Relaxed structures: Mg4IrCu

In Mg4IrCu, one Mg atom in 32 was replaced by Ag, Cd or Pb. All runs used one cell of 48 atoms, in which the atoms and the lattice relaxed.

Mg4IrCu (I422), relaxed in PBEsol:
{"group": "I422", "cell": {"a": 6.339, "c": 5.337}, "sites": [["Cu", "2b", 0, 0, 0.5], ["Ir", "2a", 0, 0, 0], ["Mg", "8j", 0.1772, 0.3228, 0.75]]}

Ag substituting for Mg in Mg4IrCu (I422), 1 in 32, relaxed in r2SCAN:
48
Lattice="-6.3306 6.3306 5.3306 6.361 -6.361 5.4037 6.2961 6.3266 -5.3671" pbc="T T T"
Ir 3.138 3.178 -2.669
Mg 4.251 7.435 -1.372
Mg 7.441 2.015 -1.339
Mg 5.18 4.276 -1.326
Mg 1.977 5.153 -1.244
Ir 0.004 -0.001 0.01
Cu 3.161 3.146 0.046
Ir 6.305 6.315 0.002
Mg 4.304 -1.141 1.35
Mg 8.382 1.097 1.348
Mg 5.223 2.01 1.346
Mg -1.03 2.135 1.333
Ag 1.019 4.184 1.333
Mg 2.021 7.434 1.304
Mg -1.155 8.388 1.32
Mg 1.108 10.608 1.315
Mg 10.623 -1.145 1.39
Mg 2.044 1.117 1.351
Mg 7.443 4.273 1.35
Mg 4.269 5.186 1.362
Cu -0.019 6.326 2.619
Cu 0.009 -0.003 2.685
Cu 6.351 -0.027 2.699
Ir 3.218 3.108 2.708
Ir 3.15 9.471 2.663
Mg 1.988 5.143 3.91
Mg 5.222 -2.06 4.04
Mg 2.055 -1.14 4.035
Mg 4.298 1.103 4.035
Mg 1.135 2.027 4.029
Mg 7.458 2.019 4.036
Mg -1.109 4.276 3.977
Mg 5.215 4.263 4.033
Mg -4.285 5.211 3.998
Mg 4.27 7.417 4.037
Mg -2.04 7.456 3.998
Mg 7.472 -4.305 4.092
Cu -3.15 3.157 5.338
Ir 0.013 6.303 5.334
Cu 3.192 -3.187 5.384
Ir 6.303 0.022 5.361
Cu 3.168 3.155 5.37
Mg 4.313 -1.152 6.718
Mg 2.055 1.108 6.719
Mg -1.112 2.022 6.7
Mg 1.151 4.285 6.7
Ir 3.195 -3.192 8.059
Cu 0.022 -0.015 8.062

Ag substituting for Mg in Mg4IrCu (I422), 1 in 32, relaxed in PBEsol:
48
Lattice="-6.3355 6.3355 5.2944 6.3638 -6.3638 5.3619 6.3005 6.3289 -5.3282" pbc="T T T"
Ir 3.141 3.177 -2.651
Mg 4.252 7.436 -1.364
Mg 7.442 2.019 -1.329
Mg 5.187 4.274 -1.318
Mg 1.981 5.155 -1.234
Ir 0.003 -0.001 0.01
Cu 3.161 3.147 0.041
Ir 6.308 6.318 0.001
Mg 4.303 -1.14 1.338
Mg 2.046 1.118 1.339
Mg 8.389 1.093 1.339
Mg 5.226 2.015 1.337
Mg -1.019 2.148 1.324
Ag 1.034 4.202 1.324
Mg 7.443 4.272 1.341
Mg 4.264 5.193 1.349
Mg 2.025 7.431 1.298
Mg -1.153 8.394 1.311
Mg 1.104 10.611 1.307
Mg 10.624 -1.142 1.376
Cu -0.02 6.329 2.606
Ir 3.15 9.476 2.646
Cu 0.007 -0.003 2.664
Cu 6.352 -0.028 2.68
Ir 3.212 3.112 2.686
Mg -1.104 4.275 3.947
Mg 1.987 5.149 3.881
Mg 5.228 -2.065 4.011
Mg 2.058 -1.138 4.005
Mg 4.297 1.101 4.005
Mg 1.131 2.032 3.998
Mg 7.458 2.022 4.007
Mg 5.218 4.262 4.003
Mg -4.286 5.217 3.971
Mg 4.268 7.42 4.011
Mg -2.045 7.459 3.971
Mg 7.471 -4.3 4.062
Cu 3.193 -3.189 5.345
Ir 6.308 0.016 5.323
Cu -3.153 3.158 5.301
Cu 3.169 3.156 5.33
Ir 0.009 6.309 5.298
Mg 4.314 -1.15 6.67
Mg 2.056 1.107 6.671
Mg -1.111 2.028 6.652
Mg 1.148 4.288 6.652
Ir 3.195 -3.193 7.999
Cu 0.019 -0.014 8.003

Cd substituting for Mg in Mg4IrCu (I422), 1 in 32, relaxed in r2SCAN:
48
Lattice="-6.3421 6.3421 5.3516 6.3585 -6.3585 5.3909 6.3207 6.3371 -5.3712" pbc="T T T"
Ir 3.156 3.174 -2.682
Mg 4.278 7.458 -1.355
Mg 7.46 2.031 -1.336
Mg 5.202 4.289 -1.34
Mg 2.02 5.199 -1.323
Ir 0.002 0 0.005
Cu 3.177 3.156 0.007
Ir 6.327 6.328 0.001
Mg 4.302 -1.138 1.348
Mg 2.053 1.113 1.345
Mg 8.389 1.109 1.348
Mg 5.218 2.027 1.346
Mg -1.096 2.075 1.338
Cd 1.081 4.252 1.338
Mg 7.461 4.284 1.347
Mg 2.027 7.467 1.323
Mg -1.144 8.389 1.329
Mg 1.113 10.632 1.329
Mg 10.639 -1.141 1.368
Mg 4.296 5.198 1.353
Cu 0.006 -0.001 2.686
Cu 6.348 -0.016 2.69
Ir 3.197 3.139 2.707
Cu -0.015 6.348 2.668
Ir 3.157 9.498 2.675
Mg 5.218 -2.054 4.028
Mg 2.052 -1.136 4.033
Mg 4.3 1.113 4.033
Mg 1.134 2.03 4.038
Mg 7.468 2.029 4.032
Mg -1.126 4.291 4.011
Mg 5.217 4.281 4.035
Mg -4.297 5.216 4.014
Mg 2.028 5.191 3.999
Mg 4.287 7.449 4.03
Mg -2.045 7.468 4.014
Mg 7.479 -4.313 4.056
Cu 3.187 -3.182 5.38
Ir 6.327 0.01 5.359
Cu -3.166 3.167 5.356
Cu 3.171 3.161 5.376
Ir 0.003 6.327 5.358
Mg 4.301 -1.135 6.721
Mg 2.05 1.115 6.719
Mg -1.122 2.033 6.709
Mg 1.132 4.287 6.709
Ir 3.187 -3.185 8.062
Cu 0.013 -0.011 8.062

Cd substituting for Mg in Mg4IrCu (I422), 1 in 32, relaxed in PBEsol:
48
Lattice="-6.345 6.345 5.3161 6.3598 -6.3598 5.3515 6.3246 6.3394 -5.3338" pbc="T T T"
Mg 7.46 2.035 -1.327
Mg 5.207 4.287 -1.331
Mg 2.024 5.201 -1.311
Mg 4.278 7.458 -1.347
Ir 0.001 -0.001 0.004
Cu 3.177 3.158 0.006
Ir 6.329 6.331 0
Mg 4.301 -1.136 1.337
Mg 2.055 1.113 1.335
Mg 8.395 1.107 1.338
Mg 5.221 2.032 1.337
Mg -1.085 2.087 1.329
Cd 1.086 4.259 1.329
Mg 7.461 4.284 1.338
Mg 4.292 5.205 1.342
Mg 2.032 7.465 1.316
Mg -1.141 8.394 1.321
Mg 1.111 10.633 1.32
Mg 10.639 -1.137 1.355
Ir 9.518 -3.186 2.686
Cu 0.005 -0.001 2.667
Cu 6.35 -0.016 2.672
Ir 3.194 3.143 2.686
Cu -0.014 6.349 2.652
Ir 3.159 9.502 2.658
Mg 7.477 -4.308 4.028
Mg 5.223 -2.058 4.001
Mg 2.054 -1.133 4.005
Mg 4.299 1.112 4.005
Mg 1.13 2.035 4.008
Mg 7.467 2.033 4.004
Mg -1.121 4.29 3.982
Mg 5.221 4.28 4.006
Mg -4.296 5.221 3.987
Mg 2.029 5.196 3.969
Mg -2.049 7.469 3.987
Mg 4.286 7.45 4.005
Cu 3.187 -3.183 5.343
Ir 6.33 0.006 5.324
Cu -3.167 3.168 5.319
Cu 3.172 3.163 5.338
Ir 0.002 6.331 5.323
Mg 4.3 -1.133 6.675
Mg 2.052 1.113 6.673
Mg -1.12 2.037 6.663
Mg 1.13 4.288 6.663
Ir 3.187 -3.186 8.005
Cu 0.011 -0.01 8.006

Pb substituting for Mg in Mg4IrCu (I422), 1 in 32, relaxed in r2SCAN:
48
Lattice="-6.3616 6.3616 5.3428 6.3747 -6.3747 5.3742 6.3465 6.3596 -5.3585" pbc="T T T"
Mg 7.486 2.048 -1.328
Mg 5.229 4.305 -1.343
Mg 2.058 5.236 -1.347
Mg 4.295 7.487 -1.344
Ir 6.366 -0.012 0.012
Cu 3.212 3.168 -0.018
Ir -0.011 12.709 -0.012
Mg 4.323 -1.149 1.337
Mg 2.103 1.067 1.336
Mg 8.416 1.115 1.344
Mg -1.14 2.04 1.336
Mg 5.24 2.045 1.34
Pb 0.989 4.17 1.336
Mg 7.475 4.301 1.343
Mg 4.32 5.23 1.345
Mg 2.049 7.501 1.327
Mg -1.136 8.421 1.332
Mg 1.12 10.656 1.328
Mg 10.671 -1.14 1.358
Ir 3.19 -3.188 2.691
Ir 9.544 -3.19 2.691
Cu 0.011 -0.004 2.675
Cu 6.373 -0.012 2.681
Ir 3.226 3.167 2.712
Ir 9.528 3.17 2.683
Cu -0.013 6.393 2.689
Mg 7.499 -4.326 4.046
Mg 5.22 -2.049 4.011
Mg 2.062 -1.132 4.023
Mg 4.315 1.121 4.023
Mg 1.145 2.027 4.035
Mg 7.489 2.054 4.02
Mg -1.132 4.305 3.999
Mg 5.248 4.295 4.025
Mg -4.302 5.24 4.007
Mg 2.056 5.238 4.019
Mg -2.048 7.495 4.007
Mg 4.307 7.476 4.015
Ir 6.361 0.032 5.334
Cu -3.176 3.18 5.343
Cu 3.189 -3.182 5.371
Ir 0.006 -0.004 5.354
Cu 3.182 3.179 5.364
Mg 4.261 -1.091 6.709
Mg 2.045 1.129 6.708
Mg -1.119 2.049 6.694
Mg 1.131 4.299 6.694
Cu 0.013 -0.008 8.045

Pb substituting for Mg in Mg4IrCu (I422), 1 in 32, relaxed in PBEsol:
48
Lattice="-6.3639 6.3639 5.3097 6.3747 -6.3747 5.3354 6.3511 6.3619 -5.3226" pbc="T T T"
Mg 7.487 2.053 -1.32
Mg 5.235 4.305 -1.335
Mg 2.063 5.241 -1.337
Mg 4.297 7.489 -1.334
Ir 6.368 -0.01 0.011
Cu 3.213 3.17 -0.018
Ir -0.008 12.713 -0.01
Mg 4.322 -1.146 1.328
Mg 10.672 -1.136 1.345
Mg 2.104 1.068 1.328
Mg 8.421 1.115 1.335
Mg -1.138 2.044 1.327
Mg 5.245 2.05 1.33
Pb 0.983 4.165 1.327
Mg 7.474 4.3 1.333
Mg 4.316 5.236 1.334
Mg 2.054 7.498 1.321
Mg -1.132 8.427 1.325
Mg 1.118 10.656 1.321
Ir 3.191 -3.188 2.672
Ir 9.547 -3.189 2.67
Cu 0.01 -0.005 2.656
Cu 6.374 -0.01 2.663
Ir 3.224 3.171 2.689
Ir 9.531 3.174 2.665
Cu -0.012 6.395 2.673
Mg 7.497 -4.32 4.017
Mg 5.226 -2.052 3.986
Mg 2.064 -1.129 3.995
Mg 4.315 1.122 3.995
Mg 1.14 2.034 4.004
Mg 7.487 2.06 3.993
Mg -1.127 4.304 3.973
Mg 5.253 4.295 3.997
Mg -4.302 5.244 3.982
Mg 2.059 5.245 3.992
Mg -2.05 7.496 3.982
Mg 4.307 7.479 3.989
Cu 3.188 -3.182 5.334
Ir 0.005 -0.002 5.319
Ir 6.364 0.031 5.301
Cu -3.177 3.182 5.31
Cu 3.183 3.181 5.327
Mg 4.26 -1.089 6.663
Mg 2.047 1.13 6.662
Mg -1.116 2.055 6.65
Mg 1.129 4.3 6.65
Cu 0.011 -0.006 7.99
